Relaxed point defects in AlAgBe2O4 (P-3m1)

Each is one defect in a periodic cell, named by the atoms that it adds and removes. Nearby atoms may have rearranged, and its site needn't be the most stable one. Unless it was free, the lattice is the bulk crystal's, which may come from another functional.

Be in place of one O atom (Ag12Al12Be25O47, charge -1, atomic moments summing to 0.8 μB), relaxed in r2SCAN+rVV10:
96
Lattice="8.3558 4.8242 0 0 9.6485 0 0 0 10.4773" pbc="T T T"
O 6.943 4.009 0.949
O 8.355 6.456 0.947
O 1.416 8.83 0.942
O 2.8 1.621 0.97
O 1.394 4.025 0.971
O 4.165 4.013 0.962
O 2.797 6.417 0.959
O 5.553 6.441 0.963
O 4.194 8.842 0.962
O 6.962 8.862 0.959
O 8.35 11.236 0.968
O 5.566 11.254 0.971
Be 6.803 3.955 2.504
Be 8.323 6.618 2.5
Be 1.58 8.726 2.492
Be 1.39 4.043 2.603
Be 4.148 4.012 2.597
Be 0.009 6.435 2.586
Be 2.808 6.404 2.591
Be 5.566 6.438 2.583
Be 4.209 8.837 2.594
Be 6.95 8.878 2.593
Be 2.783 11.248 2.587
Be 5.55 11.248 2.604
O 5.524 4.818 3.022
O 1.426 7.189 3.003
O 6.937 7.29 3.008
O 2.829 9.641 3.016
O 1.384 2.425 3.053
O 4.166 2.41 3.086
O 2.779 4.813 3.084
O 4.181 7.234 3.071
O 5.571 9.662 3.084
O 8.351 9.658 3.083
O 6.947 12.061 3.055
Be 0.071 9.634 3.72
Ag 1.367 2.376 5.226
Ag 4.167 2.412 5.226
Ag 2.782 4.838 5.225
Ag 5.614 4.835 5.218
Ag 4.172 7.238 5.224
Ag 6.98 7.186 5.215
Ag 1.354 7.299 5.22
Ag 2.718 9.648 5.223
Ag 5.56 9.641 5.225
Ag 8.349 9.657 5.225
Ag 6.981 12.099 5.224
Ag 8.341 4.833 5.689
O 1.395 2.408 7.397
O 0.001 4.823 7.362
O 2.785 4.82 7.358
O 5.566 4.823 7.417
O 1.395 7.226 7.434
O 4.18 7.234 7.372
O 6.96 7.242 7.428
O 5.572 9.649 7.358
O 2.793 9.651 7.426
O 4.179 12.06 7.361
O 6.966 12.061 7.393
O -0.001 -0.001 7.72
Be 2.782 3.213 7.837
Be 5.574 3.222 7.85
Be 1.394 5.633 7.843
Be 4.183 5.625 7.84
Be 5.576 8.036 7.842
Be 4.174 10.448 7.842
Be 6.964 10.456 7.836
Be 6.948 5.64 7.934
Be 0.01 8.024 7.934
Be 2.782 8.04 7.855
Be 8.35 8.034 7.851
Be 1.41 10.453 7.934
O 1.425 0.824 9.542
O 0.003 3.223 9.487
O 2.789 3.22 9.475
O 1.392 5.612 9.482
O 4.167 5.627 9.477
O 6.931 5.646 9.543
O 2.792 8.037 9.491
O 5.563 8.05 9.479
O 6.96 10.448 9.473
O 4.189 10.46 9.481
O 8.354 12.826 9.542
O 5.566 12.859 9.486
Al 0 0 10.468
Al 1.404 2.426 10.464
Al 4.179 2.413 10.456
Al 2.785 4.821 10.452
Al 5.55 4.828 10.461
Al 1.4 7.215 10.462
Al 4.178 7.236 10.453
Al 6.949 7.252 10.46
Al 8.355 9.647 10.455
Al 2.807 9.652 10.463
Al 5.572 9.651 10.452
Al 6.957 12.044 10.464

Be in place of one O atom (Ag12Al12Be25O47, charge -3, atomic moments summing to 0.8 μB), relaxed in r2SCAN+rVV10:
96
Lattice="8.3558 4.8242 0 0 9.6485 0 0 0 10.4773" pbc="T T T"
O 0 1.628 0.941
O 4.155 4.009 0.95
O 6.944 4.009 0.939
O 2.793 6.415 0.947
O 5.55 6.444 0.941
O 1.403 8.838 0.94
O 4.196 8.845 0.946
O 6.961 8.868 0.95
O 2.804 1.625 0.953
O 1.393 4.034 0.956
O 5.557 11.249 0.956
O 8.35 11.232 0.951
Be 6.784 3.936 2.499
Be 8.339 6.626 2.5
Be 1.567 8.743 2.501
Be 1.393 4.045 2.59
Be 4.147 4.019 2.585
Be 0.001 6.435 2.575
Be 2.802 6.417 2.581
Be 5.559 6.438 2.565
Be 4.199 8.836 2.581
Be 6.949 8.87 2.585
Be 5.549 11.241 2.59
Be 2.782 11.252 2.576
O 5.507 4.824 2.949
O 1.403 2.454 2.982
O 1.418 7.194 2.955
O 4.175 7.237 3.013
O 6.932 7.288 2.951
O 2.835 9.646 2.954
O 6.931 12.029 2.981
O 4.168 2.412 3.059
O 2.776 4.821 3.057
O 5.567 9.656 3.057
O 8.35 9.656 3.054
Be 8.345 4.822 3.736
Ag 1.365 2.345 5.215
Ag 0.006 4.823 5.227
Ag 2.8 4.831 5.225
Ag 5.659 4.829 5.212
Ag 4.19 7.232 5.23
Ag 7.001 7.166 5.213
Ag 1.372 7.299 5.218
Ag 2.721 9.638 5.216
Ag 5.573 9.634 5.225
Ag 4.184 12.061 5.226
Ag 7.012 12.124 5.215
Ag 0.017 9.644 5.699
O 0.002 4.824 7.393
O 2.786 4.82 7.384
O 4.181 7.235 7.435
O 5.574 9.65 7.384
O 4.179 12.059 7.386
O 1.397 2.416 7.457
O 5.562 4.824 7.484
O 1.399 7.226 7.485
O 6.96 7.244 7.484
O 2.798 9.648 7.485
O 6.963 12.054 7.457
O 0.002 9.648 7.738
Be 2.777 3.211 7.845
Be 1.395 5.64 7.85
Be 4.169 10.444 7.849
Be 6.964 10.462 7.845
Be 5.579 3.226 7.861
Be 4.19 5.626 7.854
Be 6.942 5.64 7.941
Be 0.006 8.018 7.942
Be 2.782 8.042 7.872
Be 5.579 8.031 7.854
Be 8.351 8.029 7.863
Be 1.415 10.458 7.942
O 0.002 3.224 9.503
O 2.79 3.222 9.482
O 1.39 5.611 9.488
O 4.16 5.627 9.491
O 2.786 8.04 9.513
O 5.563 8.056 9.491
O 6.959 10.444 9.483
O 4.191 10.463 9.488
O 5.563 12.857 9.502
O 1.421 0.824 9.555
O 6.935 5.644 9.556
O 8.352 12.83 9.554
Al 2.782 4.823 10.45
Al 5.57 9.651 10.45
Al 1.403 2.428 10.466
Al 4.177 2.414 10.453
Al 5.548 4.828 10.463
Al 8.353 4.825 10.468
Al 1.397 7.217 10.467
Al 4.175 7.238 10.452
Al 6.948 7.253 10.463
Al 8.353 9.647 10.453
Al 2.804 9.654 10.467
Al 6.954 12.042 10.465

Be in place of one Ag atom (Ag11Al12Be25O48, charge +1), loosely relaxed in r2SCAN+rVV10:
96
Lattice="8.3558 4.8242 0 0 9.6485 0 0 0 10.4773" pbc="T T T"
O 0 1.579 1.028
O 2.775 1.602 0.977
O 1.392 4.017 0.984
O 4.181 4.02 0.984
O 6.989 4.035 1.028
O 0.001 6.445 0.977
O 2.784 6.435 0.984
O 5.582 6.427 0.978
O 4.175 8.846 0.984
O 6.965 8.842 0.984
O 1.368 8.859 1.027
O 5.573 11.26 0.984
Be 2.786 1.61 2.615
Be 1.392 4.032 2.615
Be 4.167 4.017 2.615
Be -0.001 6.431 2.614
Be 2.794 6.428 2.615
Be 5.566 6.435 2.615
Be 4.186 8.841 2.615
Be 6.961 8.857 2.615
Be 5.56 11.252 2.615
Be 6.915 3.995 2.686
Be 8.354 6.49 2.686
Be 1.439 8.818 2.686
O 1.391 2.414 3.119
O 4.171 2.411 3.101
O 2.783 4.825 3.104
O 5.567 4.827 3.119
O 1.391 7.236 3.117
O 4.179 7.237 3.1
O 6.959 7.24 3.118
O 2.784 9.651 3.119
O 5.568 9.651 3.105
O 8.354 9.655 3.101
O 6.961 12.061 3.119
O 8.353 4.826 3.607
Ag 1.383 2.392 5.235
Ag 4.176 2.412 5.233
Ag 0 4.822 5.233
Ag 2.788 4.82 5.232
Ag 5.593 4.821 5.235
Ag 4.176 7.232 5.234
Ag 6.977 7.216 5.234
Ag 1.383 7.257 5.233
Be 0 9.647 5.237
Ag 2.761 9.653 5.234
Ag 5.57 9.655 5.232
Ag 6.972 12.082 5.234
O 0.002 9.646 6.865
O 1.395 2.411 7.349
O 5.572 4.822 7.35
O 1.396 7.234 7.35
O 2.789 9.647 7.35
O 6.964 12.059 7.348
O 0.003 4.818 7.365
O 2.789 4.823 7.36
O 4.176 7.237 7.368
O 6.966 7.236 7.35
O 5.573 9.647 7.36
O 4.185 12.062 7.366
Be 6.915 5.656 7.787
Be 0.002 7.986 7.784
Be 1.443 10.479 7.786
Be 0.001 3.218 7.855
Be 2.796 3.222 7.853
Be 1.396 5.616 7.853
Be 4.17 5.632 7.854
Be 2.79 8.038 7.855
Be 5.563 8.045 7.853
Be 6.964 10.441 7.853
Be 4.189 10.456 7.853
Be 5.57 12.863 7.855
O 1.367 0.789 9.445
O 6.988 5.614 9.445
O 0 8.07 9.444
O 0 3.204 9.493
O 2.784 3.213 9.485
O 5.582 3.223 9.493
O 1.392 5.631 9.485
O 4.181 5.628 9.486
O 2.775 8.047 9.493
O 5.573 8.038 9.485
O 4.175 10.453 9.485
O 6.965 10.455 9.485
Al 0 0 10.476
Al 1.39 2.407 10.474
Al 4.179 2.412 10.474
Al 0.001 4.824 10.474
Al 2.786 4.824 10.473
Al 5.576 4.824 10.475
Al 1.391 7.241 10.474
Al 4.178 7.237 10.474
Al 6.967 7.232 10.475
Al 2.78 9.649 10.474
Al 5.571 9.649 10.473
Al 6.966 12.066 10.474

Al in place of one O atom (Ag12Al13Be24O47, charge +1), loosely relaxed in r2SCAN+rVV10:
96
Lattice="8.3558 4.8242 0 0 9.6485 0 0 0 10.4773" pbc="T T T"
O 8.354 11.222 0.884
O -0.001 1.6 1.022
O 1.4 4.002 0.969
O 4.165 4.025 0.989
O 6.939 4.052 0.969
O 2.793 6.431 0.969
O 5.561 6.437 0.98
O 6.955 8.828 0.969
O 1.419 8.879 0.958
O 4.192 8.852 0.99
O 2.797 11.26 0.98
O 5.568 11.257 0.973
Be 6.515 3.903 2.409
Be 0.004 6.214 2.382
Be 1.857 8.716 2.388
Be 2.799 1.616 2.597
Be 1.404 4.024 2.584
Be 4.087 4.025 2.609
Be 2.828 6.389 2.58
Be 5.552 6.441 2.598
Be 8.353 6.736 2.562
Be 4.268 8.848 2.61
Be 6.951 8.849 2.584
Be 5.527 11.217 2.583
O 1.364 7.274 2.889
O 6.996 12.099 2.923
O 8.354 9.6 3.004
O 1.41 2.424 3.086
O 4.186 2.418 3.098
O 2.75 4.838 3.096
O 5.478 4.831 3.081
O 4.166 7.245 3.097
O 6.94 7.253 3.086
O 2.871 9.651 3.083
O 5.602 9.666 3.1
Al 0.021 7.987 3.797
Ag 1.382 2.432 5.25
Ag 2.785 4.841 5.243
Ag 5.595 4.805 5.248
Ag 0.001 4.873 5.22
Ag 4.156 7.234 5.241
Ag 6.963 7.262 5.249
Ag 2.738 9.623 5.247
Ag 5.564 9.654 5.239
Ag 4.182 12.055 5.239
Ag 8.343 4.936 5.29
Ag 6.944 11.997 5.54
Ag 1.377 7.174 5.57
O 1.4 2.415 7.383
O 0.003 4.814 7.424
O 2.792 4.825 7.371
O 5.576 4.826 7.385
O 4.176 7.24 7.368
O 6.96 7.24 7.38
O 2.785 9.649 7.382
O 5.57 9.651 7.362
O 4.186 12.063 7.366
O 0.002 0.015 7.459
O 1.414 7.244 7.648
O 6.951 12.069 7.625
Be 2.787 3.217 7.846
Be 4.178 5.631 7.844
Be 5.573 8.04 7.845
Be 4.183 10.457 7.84
Be 1.384 0.809 7.868
Be 0.002 3.218 7.851
Be 5.568 3.225 7.902
Be 1.391 5.616 7.901
Be 6.973 5.632 7.869
Be 2.795 8.047 7.906
Be 6.971 10.442 7.896
Be 0.003 8.065 7.955
O 1.398 0.817 9.505
O -0.001 3.179 9.497
O 2.793 3.212 9.483
O 5.541 3.24 9.523
O 1.406 5.587 9.509
O 4.168 5.639 9.482
O 6.957 5.639 9.507
O 5.565 8.038 9.483
O 2.82 8.067 9.524
O 6.949 10.415 9.504
O 4.191 10.464 9.48
O 8.353 12.9 9.563
Al -0.001 4.783 10.426
Al 5.545 4.851 10.438
Al 1.408 7.224 10.412
Al 2.813 9.677 10.434
Al 6.948 12.049 10.416
Al 0 0.026 10.474
Al 1.407 2.411 10.46
Al 4.173 2.419 10.469
Al 2.788 4.815 10.46
Al 4.186 7.243 10.469
Al 6.949 7.235 10.46
Al 5.57 9.64 10.459

Al in place of one O atom (Ag12Al13Be24O47, charge +3), loosely relaxed in r2SCAN+rVV10:
96
Lattice="8.3558 4.8242 0 0 9.6485 0 0 0 10.4773" pbc="T T T"
Al 1.421 2.437 0.038
Al 4.182 2.415 0.026
Al 2.784 4.825 0.018
Al 5.535 4.839 0.036
Al 1.399 7.197 0.034
Al 4.173 7.239 0.025
Al 6.933 7.26 0.036
Al 5.571 9.649 0.019
Al 8.354 9.643 0.026
Al 2.822 9.662 0.035
Al 6.955 12.022 0.037
O 2.772 1.6 1.032
O 1.391 4.029 1.024
O 4.171 4.016 1.023
O 0 6.448 1.032
O 2.792 6.429 1.024
O 5.582 6.426 1.032
O 4.184 8.84 1.024
O 6.963 8.852 1.024
O 5.562 11.254 1.025
O 6.924 3.998 1.127
O 8.355 6.478 1.128
O 1.434 8.82 1.126
Al 0.001 0.001 1.716
Be 2.812 1.624 2.657
Be 6.503 3.759 2.703
Be 4.085 4.005 2.65
Be 1.422 4.107 2.652
Be -0.001 6.399 2.656
Be 2.843 6.361 2.652
Be 5.539 6.451 2.656
Be 8.351 6.968 2.697
Be 1.86 8.574 2.693
Be 4.268 8.83 2.652
Be 6.929 8.932 2.651
Be 5.51 11.188 2.652
O 4.176 2.414 3.143
O 4.174 7.239 3.142
O 8.354 9.648 3.143
O 1.437 2.494 3.164
O 2.782 4.823 3.152
O 5.469 4.826 3.158
O 1.44 7.152 3.158
O 6.911 7.323 3.158
O 2.88 9.649 3.16
O 5.569 9.651 3.153
O 6.914 11.979 3.162
Ag 0 0 4.315
Ag 1.374 2.389 5.281
Ag 4.174 2.409 5.283
Ag 0 4.826 5.283
Ag 2.78 4.822 5.287
Ag 5.592 4.819 5.282
Ag 4.178 7.237 5.286
Ag 6.978 7.222 5.279
Ag 1.381 7.253 5.281
Ag 2.764 9.649 5.281
Ag 5.569 9.651 5.286
Ag 6.973 12.089 5.283
O 1.402 2.428 7.385
O 0.001 4.815 7.412
O 2.786 4.823 7.405
O 5.551 4.822 7.383
O 1.404 7.219 7.384
O 4.172 7.24 7.415
O 6.955 7.254 7.384
O 2.806 9.646 7.385
O 5.572 9.648 7.406
O 6.954 12.044 7.384
O 4.186 12.064 7.412
O 0.001 9.648 7.525
Be 6.835 5.702 7.738
Be 0.002 7.894 7.74
Be 1.519 10.523 7.739
Be 2.808 3.236 7.887
Be 5.563 3.213 7.886
Be 1.399 5.599 7.886
Be 4.15 5.638 7.887
Be 2.793 8.034 7.886
Be 8.355 8.049 7.886
Be 5.548 8.059 7.887
Be 6.958 10.422 7.887
Be 4.207 10.461 7.887
Al 8.353 4.824 9.296
O 1.467 0.848 9.5
O 0 3.171 9.543
O 2.795 3.219 9.524
O 5.609 3.239 9.543
O 1.388 5.616 9.524
O 4.168 5.635 9.525
O 6.887 5.673 9.497
O 5.56 8.045 9.525
O 2.746 8.064 9.543
O 6.965 10.442 9.523
O 4.186 10.461 9.524
O 8.354 12.778 9.5

Al in place of one O atom (Ag12Al13Be24O47, charge +5), loosely relaxed in r2SCAN+rVV10:
96
Lattice="8.3558 4.8242 0 0 9.6485 0 0 0 10.4773" pbc="T T T"
Al 4.175 2.434 0.006
Al 2.777 4.815 0
Al 4.179 7.258 0.006
Al 5.578 9.64 -0.001
O 0 1.589 1.01
O 1.382 4.022 1.016
O 4.2 4.037 1.027
O 5.558 6.427 1.002
O 2.753 6.456 1.004
O 6.973 8.847 1.016
O 4.155 8.862 1.028
O 2.796 11.252 1.003
O 5.601 11.282 1.006
O 1.338 8.842 1.144
O 8.354 11.319 1.093
O 7.023 13.668 1.148
Al 0.004 8.05 2.033
Be 6.2 3.781 2.511
Be 8.352 6.808 2.508
Be 2.17 8.592 2.504
Be 1.418 3.977 2.639
Be 2.876 6.328 2.597
Be 5.543 6.436 2.615
Be 6.936 8.802 2.639
Be 5.468 11.153 2.595
Be 2.806 11.256 2.616
Be 4.015 4.034 2.656
Be 0.003 6.066 2.705
Be 4.341 8.86 2.658
O 1.398 2.368 3.125
O 4.221 2.44 3.118
O 2.711 4.831 3.139
O 6.95 7.196 3.121
O 1.316 7.327 3.114
O 4.126 7.267 3.112
O 5.641 9.659 3.14
O 7.046 12.163 3.121
O 5.41 4.866 3.17
O 8.354 9.489 3.185
O 2.941 9.689 3.171
Ag -0.001 0.015 5.225
Ag 1.386 2.392 5.266
Ag 4.19 2.426 5.271
Ag -0.001 4.808 5.322
Ag 2.771 4.831 5.285
Ag 5.565 4.84 5.293
Ag 4.167 7.247 5.268
Ag 6.963 7.218 5.269
Ag 1.38 7.269 5.32
Ag 2.79 9.655 5.292
Ag 5.59 9.664 5.286
Ag 6.985 12.099 5.315
O 0.002 0.004 7.449
O 1.397 2.409 7.376
O 4.189 2.427 7.384
O 0.002 4.822 7.407
O 2.777 4.832 7.388
O 5.568 4.837 7.391
O 1.388 7.247 7.44
O 6.961 7.234 7.382
O 4.17 7.251 7.385
O 2.791 9.661 7.39
O 5.581 9.658 7.388
O 6.971 12.072 7.43
Be 1.396 0.808 7.842
Be 5.563 3.24 7.848
Be 4.159 5.649 7.85
Be 6.962 5.634 7.843
Be 2.796 8.062 7.849
Be 2.789 3.223 7.855
Be 1.388 5.617 7.853
Be 5.567 8.046 7.856
Be 8.355 8.023 7.856
Be 0.002 8.068 7.856
Be 6.969 10.441 7.852
Be 4.198 10.472 7.851
O -0.001 3.178 9.509
O 2.793 3.225 9.511
O 5.578 3.262 9.528
O 1.366 5.606 9.517
O 6.929 5.629 9.52
O 4.132 5.66 9.502
O 5.56 8.05 9.512
O 2.779 8.087 9.528
O 6.988 10.432 9.516
O 1.424 10.453 9.519
O 4.223 10.484 9.504
O 8.354 12.884 9.577
Al -0.001 0.093 10.349
Al 1.441 7.195 10.344
Al 6.915 12.02 10.348
Al 5.503 4.882 10.421
Al 8.355 9.584 10.447
Al 2.85 9.706 10.422
Al 1.417 2.424 10.473
Al 6.938 7.249 10.473

Al in place of one O atom (Ag12Al13Be24O47, charge -1, atomic moments summing to 1.5 μB), loosely relaxed in r2SCAN+rVV10:
96
Lattice="8.3558 4.8242 0 0 9.6485 0 0 0 10.4773" pbc="T T T"
O 8.352 6.474 0.941
O 1.433 8.82 0.938
O 1.396 4.043 0.959
O 4.162 4.015 0.964
O 6.937 4.008 0.953
O 0.004 6.407 0.962
O 2.803 6.418 0.959
O 5.549 6.447 0.963
O 4.2 8.838 0.958
O 6.961 8.867 0.961
O 5.557 11.247 0.963
O 2.81 11.269 0.959
Be 8.339 6.832 2.441
Be 1.758 8.621 2.426
Be 6.672 3.86 2.475
Be 2.79 1.613 2.566
Be 4.129 4.007 2.595
Be 1.41 4.075 2.589
Be 0.002 6.43 2.572
Be 2.832 6.38 2.591
Be 5.567 6.438 2.574
Be 4.241 8.833 2.589
Be 6.942 8.91 2.592
Be 5.537 11.227 2.593
O 1.41 2.481 2.987
O 5.503 4.817 3.008
O 1.45 7.169 2.993
O 6.929 7.32 2.999
O 2.858 9.631 2.986
O 6.922 12.016 3.005
O 4.166 2.407 3.08
O -0.001 4.84 3.078
O 2.787 4.818 3.088
O 4.188 7.232 3.073
O 5.569 9.659 3.088
Al 0.125 9.687 3.646
Ag 1.326 2.335 5.236
Ag 4.148 2.4 5.225
Ag 2.761 4.817 5.229
Ag 5.598 4.812 5.228
Ag 4.153 7.237 5.226
Ag 6.975 7.176 5.228
Ag 1.334 7.289 5.232
Ag 2.684 9.641 5.24
Ag 5.547 9.642 5.229
Ag 8.339 9.643 5.223
Ag 6.968 12.106 5.226
Ag 8.289 4.805 5.822
O 4.179 2.412 7.361
O -0.001 4.823 7.359
O 2.787 4.823 7.355
O 5.565 4.826 7.44
O 1.396 7.228 7.445
O 4.179 7.234 7.365
O 6.958 7.24 7.442
O 5.572 9.646 7.355
O 6.964 12.054 7.441
O 1.4 2.417 7.451
O 2.796 9.649 7.452
O 0.001 0 7.804
Be 2.778 3.212 7.84
Be 1.393 5.634 7.835
Be 4.184 5.624 7.839
Be 5.576 8.036 7.837
Be 4.173 10.448 7.838
Be 6.963 10.46 7.838
Be 0.003 3.208 7.856
Be 2.781 8.044 7.856
Be 5.578 12.866 7.857
Be 1.418 0.818 7.956
Be 6.938 5.644 7.96
Be 0.002 8.011 7.959
O 2.8 3.227 9.477
O 5.564 3.214 9.495
O 1.397 5.613 9.473
O 4.166 5.631 9.477
O 2.798 8.032 9.491
O 5.561 8.052 9.475
O 8.353 8.054 9.492
O 6.962 10.441 9.476
O 4.195 10.46 9.476
O 1.43 0.827 9.563
O 6.923 5.651 9.563
O 8.355 12.821 9.563
Al 0.001 4.826 10.448
Al 2.787 4.823 10.443
Al 1.403 7.208 10.448
Al 4.18 7.236 10.447
Al 2.816 9.655 10.448
Al 5.573 9.653 10.444
Al 0.002 0.001 10.467
Al 1.412 2.435 10.454
Al 4.181 2.414 10.451
Al 5.546 4.83 10.463
Al 6.944 7.26 10.453
Al 6.956 12.038 10.463

Al in place of one O atom (Ag12Al13Be24O47, charge -3), loosely relaxed in r2SCAN+rVV10:
96
Lattice="8.3558 4.8242 0 0 9.6485 0 0 0 10.4773" pbc="T T T"
O 2.81 1.626 0.945
O 4.142 4.008 0.945
O 6.926 4.004 0.937
O 1.392 4.053 0.945
O 2.799 6.414 0.945
O 5.536 6.451 0.938
O 8.35 6.469 0.939
O 1.411 8.833 0.948
O 4.199 8.841 0.946
O 6.954 8.88 0.945
O 5.539 11.239 0.943
O 8.352 11.224 0.943
Be 6.617 3.829 2.45
Be 8.348 6.816 2.455
Be 1.69 8.672 2.469
Be 2.778 1.616 2.561
Be 4.113 4.017 2.578
Be 1.402 4.076 2.578
Be 2.813 6.401 2.579
Be 5.552 6.441 2.553
Be 4.218 8.833 2.579
Be 6.935 8.898 2.578
Be 5.526 11.216 2.577
Be 8.343 11.254 2.559
O 1.424 2.506 2.926
O 5.463 4.823 2.921
O 1.434 7.171 2.939
O 6.911 7.324 2.924
O 2.862 9.642 2.941
O 6.896 11.981 2.922
O 4.174 7.237 3.033
O 4.16 2.411 3.058
O 2.774 4.83 3.07
O 5.559 9.652 3.07
O 8.347 9.661 3.053
Al 8.273 4.853 3.709
Ag 1.373 2.302 5.218
Ag 0.023 4.804 5.222
Ag 2.815 4.811 5.222
Ag 5.727 4.808 5.229
Ag 7.061 7.127 5.229
Ag 4.225 7.212 5.23
Ag 1.39 7.287 5.221
Ag 2.746 9.634 5.218
Ag 5.604 9.638 5.222
Ag 4.218 12.063 5.219
Ag 7.062 12.148 5.22
Ag 0.091 9.613 5.87
O 4.177 2.411 7.374
O 0 4.825 7.383
O 2.786 4.823 7.364
O 4.177 7.237 7.411
O 5.572 9.649 7.364
O 1.4 2.425 7.504
O 5.554 4.828 7.505
O 1.4 7.225 7.498
O 6.952 7.249 7.503
O 2.799 9.647 7.497
O 6.956 12.047 7.505
Be 2.771 3.21 7.842
O 8.351 4.826 7.847
Be 1.392 5.641 7.842
Be 4.188 5.625 7.848
Be 5.579 8.033 7.847
Be 4.166 10.445 7.841
Be 6.962 10.467 7.845
Be 5.582 3.224 7.866
Be 2.775 8.046 7.872
Be 8.354 8.027 7.867
Be 1.423 0.828 7.971
Be 6.927 5.648 7.964
Be 8.35 12.826 7.97
O 2.796 3.23 9.479
O 5.554 3.211 9.507
O 1.391 5.612 9.479
O 4.151 5.634 9.485
O 2.786 8.039 9.513
O 5.552 8.059 9.483
O 8.35 8.054 9.508
O 6.954 10.435 9.482
O 4.19 10.462 9.478
O 1.428 0.828 9.578
O 6.919 5.653 9.574
O 8.351 12.822 9.577
Al 4.171 2.413 10.444
Al 2.778 4.826 10.439
Al 4.171 7.24 10.446
Al 5.564 9.651 10.439
Al 8.352 9.65 10.444
Al 1.406 2.438 10.462
Al 5.535 4.832 10.46
Al 8.349 4.827 10.468
Al 1.396 7.212 10.465
Al 6.938 7.261 10.461
Al 2.808 9.656 10.465
Al 6.948 12.035 10.46

Al in place of one O atom (Ag12Al13Be24O47, charge +2, atomic moments summing to 0.7 μB), loosely relaxed in r2SCAN+rVV10:
96
Lattice="8.3558 4.8242 0 0 9.6485 0 0 0 10.4773" pbc="T T T"
Al 1.418 2.437 0.038
Al 4.182 2.415 0.027
Al 2.785 4.824 0.021
Al 5.535 4.835 0.038
Al 1.401 7.201 0.037
Al 4.172 7.239 0.026
Al 6.936 7.261 0.037
Al 5.57 9.649 0.021
Al 8.355 9.643 0.027
Al 2.819 9.659 0.037
Al 6.954 12.026 0.038
O 2.775 1.603 1.026
O 1.391 4.031 1.021
O 4.168 4.014 1.02
O -0.001 6.444 1.026
O 2.794 6.428 1.02
O 5.579 6.427 1.025
O 4.186 8.839 1.02
O 6.963 8.856 1.02
O 5.56 11.252 1.021
O 6.92 3.997 1.106
O 8.354 6.481 1.107
O 1.435 8.82 1.107
Al 8.355 4.824 1.705
Be 2.809 1.623 2.654
Be 6.534 3.775 2.706
Be 4.091 4.006 2.652
Be 1.419 4.102 2.652
Be 2.839 6.367 2.652
Be 5.542 6.449 2.653
Be 8.353 6.928 2.705
Be 1.82 8.597 2.705
Be 4.261 8.829 2.652
Be 6.931 8.927 2.652
Be 5.512 11.193 2.652
Be 8.354 11.228 2.654
O 4.172 2.412 3.139
O 1.437 2.502 3.142
O 2.782 4.824 3.147
O 5.466 4.821 3.139
O 1.445 7.15 3.14
O 4.179 7.235 3.139
O 6.913 7.328 3.138
O 2.885 9.646 3.141
O 5.568 9.651 3.147
O 8.353 9.653 3.139
O 6.907 11.977 3.142
Ag 0 0 4.271
Ag 1.37 2.362 5.282
Ag 4.175 2.412 5.282
Ag 2.783 4.82 5.285
Ag 5.618 4.827 5.279
Ag 4.181 7.234 5.284
Ag 6.982 7.194 5.279
Ag 1.358 7.269 5.279
Ag 2.738 9.662 5.28
Ag 5.572 9.653 5.285
Ag 8.353 9.651 5.282
Ag 6.993 12.106 5.281
O 1.406 2.432 7.406
O 0.001 4.816 7.416
O 2.786 4.823 7.411
O 5.548 4.823 7.405
O 1.407 7.214 7.405
O 4.173 7.239 7.418
O 6.953 7.257 7.405
O 2.811 9.647 7.406
O 5.572 9.648 7.411
O 6.953 12.04 7.405
O 4.186 12.063 7.416
O 0.002 9.648 7.567
Be 6.845 5.697 7.734
Be 0.002 7.904 7.735
Be 1.511 10.519 7.735
Be 0 3.223 7.888
Be 2.804 3.233 7.889
Be 5.565 3.212 7.888
Be 1.399 5.603 7.889
Be 4.155 5.635 7.889
Be 2.793 8.036 7.888
Be 5.553 8.057 7.889
Be 6.958 10.427 7.889
Be 4.203 10.459 7.889
Al 8.354 4.824 9.322
O 1.472 0.85 9.509
O 2.795 3.22 9.528
O 5.602 3.235 9.545
O 1.39 5.617 9.528
O 4.168 5.635 9.528
O 6.881 5.675 9.507
O 5.559 8.045 9.528
O 8.355 8.003 9.545
O 2.753 8.059 9.545
O 6.964 10.442 9.528
O 4.186 10.46 9.528
O 8.355 12.772 9.508
